Relaxed structures from a DFT study of P on C's site next to a vacancy of C in SiC (P63mc); 4H polytype, on the C site with 4 Si at 1.88 to 1.90 Å

They can include metastable forms, forms that only their symmetry keeps from distorting, and reference structures, such as a clean host or a free molecule. Many lattices were held, and may come from another functional. Learned potentials proposed many of the starting structures, and made any amorphous part.

A supercell with the defect (78 C, 1 P and 80 Si atoms, charge -1), relaxed in r2SCAN:
159
Lattice="-6.1558 10.6622 0 7.6948 -2.6655 -10.0772 -12.3116 -5.3311 0" pbc="T T T"
Si 1.541 -2.612 -10.072
Si 1.544 2.649 -10.073
Si -0.003 5.336 -10.074
Si 3.055 5.289 -10.071
Si 0.104 -5.354 -10.001
Si -7.68 2.531 -9.984
Si -1.434 2.577 -10.012
Si -3.071 5.538 -10.015
C -6.149 -5.328 -8.203
C -3.069 -5.33 -8.197
C -7.699 -2.665 -8.195
C -4.616 -2.657 -8.202
C 4.614 -2.656 -8.196
C -1.545 -2.643 -8.189
C 1.534 -2.639 -8.18
C -9.251 -0.014 -8.179
C -6.172 0.007 -8.197
C -3.103 0.029 -8.209
C -0.01 0.01 -8.187
C 3.074 0.011 -8.194
C -10.779 2.655 -8.196
C -4.711 2.716 -8.183
C -1.542 2.667 -8.156
C 1.529 2.661 -8.181
C -0.008 5.332 -8.187
C -3.087 5.37 -8.152
C -7.752 2.639 -8.106
C -6.164 5.39 -8.116
Si -4.605 -6.228 -7.585
Si -6.154 -3.546 -7.579
Si -3.077 -3.548 -7.575
Si -7.698 -0.887 -7.558
Si -4.632 -0.868 -7.582
Si -1.564 -0.864 -7.57
Si 1.533 -0.872 -7.551
Si 4.614 -0.882 -7.577
Si -3.16 1.818 -7.607
Si 3.079 1.781 -7.553
Si -7.691 4.44 -7.553
Si -1.55 4.456 -7.552
Si -0.007 7.113 -7.561
Si -0.012 -3.521 -7.533
Si -9.262 1.76 -7.524
Si -6.171 1.789 -7.538
Si -0.006 1.775 -7.531
Si -4.648 4.45 -7.54
Si 1.53 4.436 -7.548
Si -3.087 7.139 -7.534
C -7.701 -6.227 -5.698
C -9.228 -3.557 -5.657
C -6.15 -3.554 -5.694
C -3.076 -3.551 -5.68
C -10.777 -0.898 -5.653
C -7.695 -0.895 -5.659
C -4.62 -0.87 -5.688
C -1.546 -0.875 -5.666
C 1.538 -0.879 -5.66
C -12.318 1.775 -5.666
C -3.091 1.793 -5.683
C -10.753 4.424 -5.709
C -7.683 4.436 -5.666
C -1.544 4.449 -5.66
C -3.087 7.121 -5.653
C -9.251 1.757 -5.637
C -6.168 1.771 -5.64
C 0.001 1.777 -5.646
C -4.617 4.459 -5.641
C -6.162 7.131 -5.642
Si -6.147 -5.353 -5.123
Si -4.617 -2.642 -5.087
Si -3.084 0.02 -5.055
Si -9.216 5.32 -5.084
Si -9.222 -5.335 -5.034
Si -10.765 -2.673 -5.024
Si -7.681 -2.676 -5.031
Si -1.546 -2.654 -5.04
Si -9.234 -0.015 -5.022
Si -6.159 0.003 -5.037
Si 0.001 0.002 -5.031
Si -10.775 2.659 -5.038
Si -7.702 2.658 -5.036
Si -4.626 2.674 -5.044
Si -1.549 2.669 -5.046
Si -6.155 5.341 -5.037
Si -3.083 5.34 -5.031
Si -0.001 5.33 -5.035
Si -4.622 8.008 -5.026
Si -1.544 7.999 -5.042
C -12.273 5.279 -3.298
C -9.21 -5.354 -3.153
C -4.612 -2.636 -3.207
C -3.073 0.011 -3.159
C -13.858 2.658 -3.167
C -10.767 2.654 -3.155
C -1.532 2.667 -3.154
C -9.204 5.317 -3.204
C -10.752 -2.681 -3.138
C -7.664 -2.689 -3.143
C -12.305 -0.006 -3.15
C -9.223 -0.024 -3.135
C -6.148 0.003 -3.15
C 0.015 -0.005 -3.141
C -7.696 2.663 -3.148
C -4.615 2.671 -3.15
C -6.158 5.331 -3.148
C -3.074 5.332 -3.146
C -7.7 7.999 -3.147
C -4.622 7.989 -3.146
Si -10.768 6.213 -2.759
Si -10.73 -4.463 -2.508
Si -7.596 -4.517 -2.527
Si -12.293 -1.785 -2.519
Si -9.198 -1.809 -2.5
Si -6.149 -1.77 -2.515
Si -3.078 -1.766 -2.533
Si -13.844 0.887 -2.517
Si -10.763 0.881 -2.515
Si -7.69 0.885 -2.518
Si -4.612 0.898 -2.522
Si -1.524 0.891 -2.524
Si -15.391 3.538 -2.508
Si -12.316 3.544 -2.526
Si -9.235 3.549 -2.53
Si -6.158 3.553 -2.522
Si -3.072 3.555 -2.521
Si -7.695 6.217 -2.529
Si -4.617 6.213 -2.516
Si -6.153 8.879 -2.515
C -12.388 3.554 -0.678
C -10.708 -4.472 -0.613
C -12.277 -1.789 -0.627
C -9.181 -1.814 -0.609
C -6.137 -1.676 -0.619
C -13.852 0.86 -0.625
C -10.764 0.894 -0.625
C -7.695 0.897 -0.624
C -4.599 0.915 -0.625
C -1.504 0.899 -0.629
C -15.442 3.461 -0.625
C -9.228 3.53 -0.632
C -6.162 3.547 -0.625
C -3.065 3.55 -0.627
P -10.967 6.176 -0.613
C -7.687 6.218 -0.625
C -4.627 6.186 -0.622
C -9.205 8.935 -0.631
C -6.16 8.87 -0.622
Si -13.144 5.661 -0.194
Si -13.826 -2.659 -0.01
Si -10.726 -2.688 -0.002
Si -12.3 -0.004 -0.012
Si -9.222 -0.01 0
Si -3.051 0.039 -0.005
Si -13.854 2.653 -0.023
Si -10.84 2.716 -0.025
Si -7.7 2.653 -0.001
Si -4.61 2.679 -0.004
Si -18.435 5.317 -0.003
Si -3.073 5.321 -0.005
